Relaxed surfaces of Sc4AgCd3 (P4/mmm)

Miller indices refer to the conventional cell with roughly a = 3.5 Å, c = 14.0 Å. A slab's termination, or an adsorbate's site, needn't be the most stable one. Unless it was free, the lattice is the bulk crystal's, which may come from another functional.

A (110) slab (5 Ag, 15 Cd and 20 Sc atoms), relaxed in r2SCAN:
40
Lattice="4.9202 0 0 0 14.1106 0 0 0 24.7404" pbc="T T F"
Sc 0 5.254 7.419
Cd 2.46 7.055 7.447
Sc 0 8.856 7.419
Sc 0 1.692 7.49
Cd 2.46 3.475 7.458
Cd 2.46 10.636 7.458
Sc 0 12.418 7.49
Ag 2.46 0 7.677
Ag 0 0 9.874
Sc 2.46 1.683 9.934
Cd 0 3.501 9.915
Sc 2.46 5.279 9.88
Cd 0 7.055 9.877
Sc 2.46 8.832 9.88
Cd 0 10.61 9.915
Sc 2.46 12.428 9.934
Ag 2.46 0 12.37
Sc 0 1.667 12.37
Cd 2.46 3.525 12.37
Sc 0 5.29 12.37
Cd 2.46 7.055 12.37
Sc 0 8.82 12.37
Cd 2.46 10.586 12.37
Sc 0 12.444 12.37
Sc 2.46 1.683 14.806
Cd 0 3.501 14.825
Cd 0 10.61 14.825
Sc 2.46 12.428 14.806
Ag 0 0 14.866
Sc 2.46 5.279 14.86
Cd 0 7.055 14.863
Sc 2.46 8.832 14.86
Ag 2.46 0 17.063
Sc 0 1.692 17.251
Cd 2.46 3.475 17.282
Sc 0 5.254 17.321
Cd 2.46 7.055 17.293
Sc 0 8.856 17.321
Cd 2.46 10.636 17.282
Sc 0 12.418 17.251

A (104) slab (5 Ag, 15 Cd and 20 Sc atoms), relaxed in r2SCAN:
40
Lattice="3.4791 0 0 0 19.8185 0 0 0 24.9578" pbc="T T F"
Cd 1.74 8.727 7.335
Sc 0 1.077 7.519
Cd 1.74 3.624 7.476
Sc 0 6.17 7.482
Sc 0 11.302 7.478
Cd 1.74 13.784 7.569
Sc 0 16.303 7.623
Ag 1.74 18.611 7.927
Sc 0 8.77 9.8
Cd 1.74 1.265 9.993
Sc 0 3.765 9.953
Cd 1.74 6.285 9.979
Cd 1.74 11.264 9.975
Ag 1.74 16.153 9.991
Sc 0 13.781 10.079
Sc 0 18.561 10.151
Cd 1.74 8.771 12.268
Sc 0 6.292 12.449
Sc 0 1.312 12.509
Cd 1.74 3.802 12.479
Sc 0 11.303 12.486
Ag 1.74 13.711 12.479
Sc 0 16.119 12.472
Cd 1.74 18.651 12.69
Sc 0 8.862 14.807
Sc 0 13.641 14.879
Cd 1.74 1.319 14.979
Sc 0 3.839 15.005
Cd 1.74 6.339 14.964
Ag 1.74 11.269 14.967
Cd 1.74 16.158 14.983
Sc 0 18.652 15.158
Ag 1.74 8.811 17.031
Sc 0 11.119 17.334
Sc 0 6.527 17.439
Cd 1.74 13.638 17.389
Sc 0 1.433 17.476
Cd 1.74 3.98 17.482
Sc 0 16.12 17.48
Cd 1.74 18.695 17.623

A (001) slab (1 Ag, 3 Cd and 4 Sc atoms), relaxed in r2SCAN with the first 3 atoms held:
8
Lattice="3.4791 0 0 0 3.4791 0 0 0 27.1878" pbc="T T F"
Cd 1.74 1.74 11.025
Sc 0 0 12.815
Cd 1.74 1.74 14.6
Cd 1.74 1.74 7.41
Sc 0 0 9.184
Sc 0 0 16.416
Ag 1.74 1.74 18.168
Sc 0 0 19.633

A (103) slab (8 Ag, 24 Cd and 32 Sc atoms), relaxed in r2SCAN:
64
Lattice="3.4791 0 0 0 35.1024 0 0 0 26.0883" pbc="T T F"
Cd 1.74 4.727 7.412
Sc 0 19.396 7.814
Sc 0 2.199 7.913
Cd 1.74 16.991 8.132
Cd 1.74 34.744 8.153
Sc 0 14.513 8.394
Sc 0 32.22 8.632
Ag 1.74 12.345 9.18
Sc 0 10.028 9.333
Sc 0 27.726 9.283
Ag 1.74 30.035 9.342
Cd 1.74 7.429 9.382
Sc 0 22.675 9.542
Cd 1.74 25.2 9.519
Sc 0 5.006 9.793
Cd 1.74 20.287 10.043
Cd 1.74 2.573 10.365
Sc 0 0.073 10.574
Sc 0 17.701 10.579
Cd 1.74 15.174 10.793
Cd 1.74 32.739 11.073
Sc 0 12.703 11.374
Ag 1.74 27.862 11.621
Sc 0 30.272 11.561
Ag 1.74 10.374 11.754
Sc 0 7.956 11.932
Cd 1.74 22.976 11.991
Sc 0 25.531 11.985
Cd 1.74 5.438 12.249
Sc 0 20.524 12.53
Sc 0 2.964 12.812
Cd 1.74 0.47 13.035
Cd 1.74 18.081 13.053
Sc 0 15.587 13.277
Sc 0 33.13 13.558
Cd 1.74 13.113 13.839
Sc 0 28.122 14.103
Cd 1.74 30.678 14.097
Sc 0 10.595 14.157
Ag 1.74 8.177 14.335
Sc 0 23.381 14.528
Ag 1.74 25.791 14.467
Sc 0 5.848 14.715
Cd 1.74 20.914 15.016
Cd 1.74 3.377 15.296
Sc 0 0.85 15.509
Sc 0 18.478 15.514
Cd 1.74 15.978 15.723
Cd 1.74 33.367 16.046
Sc 0 13.545 16.295
Sc 0 30.978 16.547
Cd 1.74 28.453 16.569
Cd 1.74 11.122 16.706
Ag 1.74 23.619 16.746
Sc 0 8.523 16.755
Sc 0 25.927 16.806
Ag 1.74 6.205 16.908
Sc 0 21.433 17.457
Sc 0 4.037 17.694
Cd 1.74 18.91 17.935
Cd 1.74 1.559 17.956
Sc 0 16.352 18.176
Sc 0 34.258 18.274
Cd 1.74 13.824 18.677

A (111) slab (5 Ag, 15 Cd and 20 Sc atoms), relaxed in r2SCAN with the first 15 atoms held:
40
Lattice="4.9202 0 0 2.4601 14.3234 0 0 0 26.7046" pbc="T T F"
Cd 2.46 9.627 11.102
Sc 4.92 11.423 11.415
Ag 2.46 13.056 11.699
Sc 2.46 0.365 11.984
Cd 4.92 2.161 12.297
Sc 2.46 3.92 12.604
Cd 4.92 5.683 12.911
Sc 2.46 7.446 13.219
Cd 4.92 9.205 13.525
Sc 2.46 11.001 13.838
Ag 4.92 12.633 14.123
Sc 2.46 14.266 14.408
Cd 2.46 1.738 14.721
Sc 4.92 3.497 15.027
Cd 2.46 5.26 15.335
Cd 4.92 3.114 7.626
Sc 2.46 4.924 7.805
Cd 4.92 6.588 8.092
Sc 2.46 8.341 8.347
Cd 4.92 10.065 8.688
Sc 2.46 11.804 9.013
Ag 4.92 13.447 9.467
Sc 4.92 0.776 9.635
Cd 2.46 2.498 9.593
Sc 4.92 4.321 10.16
Cd 2.46 6.138 10.514
Sc 4.92 7.882 10.791
Sc 4.92 7.01 15.665
Cd 2.46 8.793 15.956
Sc 4.92 10.565 16.236
Ag 2.46 12.122 16.511
Sc 4.92 13.902 16.846
Cd 4.92 1.401 17.188
Sc 2.46 3.052 17.49
Cd 4.92 4.813 17.74
Sc 2.46 6.605 18.072
Cd 4.92 8.398 18.343
Sc 2.46 10.154 18.666
Ag 4.92 11.81 18.744
Sc 2.46 13.437 19.02

A (214) slab (8 Ag, 24 Cd and 32 Sc atoms), relaxed in r2SCAN:
64
Lattice="7.7795 0 0 3.1118 15.4221 0 0 0 24.951" pbc="T T F"
Cd 3.906 8.051 7.646
Cd 8.565 11.998 7.648
Cd 7.042 4.125 7.717
Sc 1.584 6.044 7.673
Sc 6.249 9.972 7.692
Sc 4.75 2.15 7.784
Sc 3.117 13.992 7.762
Ag 2.412 0.296 7.897
Cd 4.115 4.914 8.618
Cd 8.793 8.811 8.551
Cd 5.627 12.693 8.615
Sc 6.394 6.856 8.824
Sc 3.253 10.762 8.841
Ag 7.2 1.136 8.864
Sc 1.728 2.888 8.923
Sc 7.91 14.595 8.994
Sc 3.09 7.294 10.329
Sc 7.775 11.191 10.348
Sc 6.191 3.425 10.426
Sc 4.676 15.133 10.42
Cd 8.501 5.361 10.499
Cd 5.364 9.238 10.511
Ag 3.849 1.525 10.581
Cd 10.072 13.113 10.57
Sc 7.896 8.102 11.591
Sc 4.81 11.963 11.629
Sc 6.336 0.457 11.657
Ag 0.934 2.34 11.655
Sc 3.226 4.114 11.695
Cd 5.594 6.163 11.672
Cd 2.496 10.027 11.692
Cd 7.167 13.883 11.782
Cd 2.169 6.562 13.169
Sc 2.997 0.909 13.256
Ag 5.29 2.683 13.296
Sc 7.668 4.566 13.294
Sc 4.526 8.482 13.322
Cd 6.839 10.418 13.259
Cd 3.741 14.282 13.279
Sc 9.218 12.343 13.36
Ag 2.374 3.498 14.37
Cd 7.043 7.332 14.381
Cd 3.971 11.208 14.44
Sc 7.812 1.598 14.525
Sc 4.66 5.312 14.531
Cd 8.614 15.084 14.452
Sc 9.34 9.254 14.603
Sc 6.245 13.151 14.623
Sc 4.495 2.135 16.028
Sc 1.426 5.85 15.957
Ag 6.803 3.887 16.087
Sc 6.083 9.683 16.11
Sc 2.941 13.589 16.127
Cd 2.109 0.109 16.333
Cd 3.709 7.752 16.336
Cd 8.322 11.634 16.4
Ag 3.812 4.727 17.054
Cd 6.961 0.898 17.234
Sc 1.474 2.873 17.167
Sc 6.219 6.453 17.189
Cd 8.55 8.447 17.303
Sc 3.086 10.473 17.259
Cd 5.43 12.394 17.305
Sc 7.752 14.401 17.278

A (118) slab (8 Ag, 24 Cd and 32 Sc atoms), relaxed in r2SCAN:
64
Lattice="4.9202 0 0 0 24.2165 0 0 0 25.1073" pbc="T T F"
Cd 0 10.201 7.642
Sc 0 0.979 7.748
Cd 0 4.059 7.666
Sc 0 7.114 7.721
Sc 0 13.264 7.714
Cd 0 16.332 7.767
Sc 0 19.365 7.876
Ag 0 22.271 7.998
Cd 2.46 2.28 8.641
Cd 2.46 8.435 8.601
Cd 2.46 14.506 8.658
Sc 2.46 5.277 8.903
Sc 2.46 11.428 8.887
Ag 2.46 20.439 8.975
Sc 2.46 23.34 8.95
Sc 2.46 17.463 9.08
Sc 0 3.04 10.402
Sc 0 9.156 10.36
Cd 0 12.169 10.534
Sc 0 15.258 10.479
Sc 0 21.173 10.513
Cd 0 6.036 10.555
Cd 0 24.185 10.626
Ag 0 18.163 10.656
Sc 2.46 1.22 11.709
Sc 2.46 7.313 11.65
Cd 2.46 10.39 11.714
Cd 2.46 4.291 11.784
Sc 2.46 13.415 11.799
Ag 2.46 16.405 11.801
Sc 2.46 19.306 11.752
Cd 2.46 22.415 11.836
Cd 0 1.932 13.323
Cd 0 8.025 13.271
Ag 0 14.034 13.307
Sc 0 17.024 13.308
Sc 0 5.003 13.398
Sc 0 11.133 13.355
Cd 0 20.049 13.393
Sc 0 23.126 13.457
Cd 2.46 6.255 14.481
Ag 2.46 12.276 14.451
Cd 2.46 0.186 14.552
Sc 2.46 9.266 14.595
Sc 2.46 15.182 14.628
Cd 2.46 18.27 14.574
Sc 2.46 3.183 14.705
Sc 2.46 21.283 14.747
Sc 0 12.976 16.027
Ag 0 10.001 16.132
Sc 0 0.946 16.204
Sc 0 7.099 16.157
Sc 0 19.011 16.221
Cd 0 15.933 16.449
Cd 0 3.943 16.466
Cd 0 22.004 16.507
Ag 2.46 8.169 17.109
Sc 2.46 11.074 17.231
Cd 2.46 14.107 17.34
Cd 2.46 2.164 17.441
Sc 2.46 5.244 17.359
Sc 2.46 17.175 17.393
Sc 2.46 23.326 17.386
Cd 2.46 20.238 17.465
